Relaxed crystal structures

LaSbSe (Pnma), relaxed in r2SCAN:
{"group": "Pnma", "cell": {"a": 18.615, "b": 4.276, "c": 4.276}, "sites": [["La", "4c", 0.1489, 0.25, 0.243], ["Sb", "4c", 0.0005, 0.25, 0.7355], ["Se", "4c", 0.3145, 0.25, 0.2443]]}

LuAsSe (Pnma), relaxed in r2SCAN:
{"group": "Pnma", "cell": {"a": 17.185, "b": 3.837, "c": 3.863}, "sites": [["Lu", "4c", 0.1394, 0.25, 0.2355], ["As", "4c", 0.0014, 0.25, 0.719], ["Se", "4c", 0.312, 0.25, 0.2379]]}

LaSbS (Pnma), relaxed in r2SCAN:
{"group": "Pnma", "cell": {"a": 18.191, "b": 4.186, "c": 4.198}, "sites": [["La", "4c", 0.1534, 0.25, 0.2452], ["Sb", "4c", 0, 0.25, 0.7425], ["S", "4c", 0.3138, 0.25, 0.2458]]}

CeAsS (Pnma), relaxed in r2SCAN:
{"group": "Pnma", "cell": {"a": 17.456, "b": 3.956, "c": 4.002}, "sites": [["Ce", "4c", 0.146, 0.25, 0.2356], ["As", "4c", 0.0025, 0.25, 0.703], ["S", "4c", 0.3146, 0.25, 0.2351]]}

LuPSe (Pnma), relaxed in r2SCAN:
{"group": "Pnma", "cell": {"a": 17.112, "b": 3.708, "c": 3.792}, "sites": [["Lu", "4c", 0.1338, 0.25, 0.2196], ["P", "4c", 0.003, 0.25, 0.6909], ["Se", "4c", 0.3129, 0.25, 0.2224]]}
